Computed properties of Li2SrSnTe3Se (Cm)

Li2SrSnTe3Se was built from Li2SrSnSe4 (I-42m; itself a constructed crystal) by replacing 75% of the Se by Te in an ordered pattern.

Method
We optimised the atoms and lattice with plane-wave r2SCAN in our DFT code, keeping the symmetry. We then ran the hybrid HSE06 (our DFT code) on the result. For comparison we relaxed it with PBEsol (our DFT code).

Computing times, on virtual CPUs of a shared AMD EPYC server
Method | k-points | One run
r2SCAN (our DFT code) | 5×5×5 | 2.2 min on 1 CPU
PBEsol (our DFT code) | 5×5×5 | 63 s on 1 CPU
r2SCAN+D3(BJ)-ATM (our DFT code) | 5×5×5 | 67 s on 1 CPU
HSE06 (our DFT code) | 3×3×3 | 63 s on 1 CPU
One run is the wall time to compute the 8-atom cell from scratch, at fixed geometry with those k-points, plus any analysis of its bands, orbitals and charges, which differs between methods.

Spin-orbit coupling is left out of the properties listed below, though the crystal holds Te.

Structure
data_Li2SrSnTe3Se
_symmetry_space_group_name_H-M 'Cm'
_symmetry_Int_Tables_number 8
_cell_length_a 8.864
_cell_length_b 10.649
_cell_length_c 6.771
_cell_angle_alpha 90
_cell_angle_beta 129.46
_cell_angle_gamma 90
loop_
_atom_site_label
_atom_site_fract_x
_atom_site_fract_y
_atom_site_fract_z
Li1 0.0126 0.2639 0.4934
Te1 0.1694 0.2877 0.0021
Se1 0.5393 0 0.4249
Te2 0.1165 0 0.5878
Sr1 0.9771 0 0.975
Sn1 0.5031 0 0.0212

Properties
Property | r2SCAN | HSE06 | PBEsol
Band gap (eV) | 1.05 | 1.46 | 0.51
Formation energy (eV/atom) | −1.087 | n/a | −0.911
Volume per atom (Å³) | 30.84 | n/a | 29.17
Bulk modulus (GPa) | n/a | n/a | 27
Harmonic-mean electron mass (m_e) | 0.355 | n/a | 0.308
Harmonic-mean hole mass (m_e) | 0.60 | n/a | 0.48

In r2SCAN the gap is direct; the valence edge is mainly Te p; the conduction edge is mainly Te p and Sn s. Local-orbital BLYP in the program SIESTA has no result, as it relaxes the crystal to another structure.

Stability
At 0 K, r2SCAN finds no imaginary vibration at the zone centre. Its r2SCAN energy of mixing from Li2SrSnSe4 and Li2SrSnTe4 in the I-42m structure is +9 meV/atom.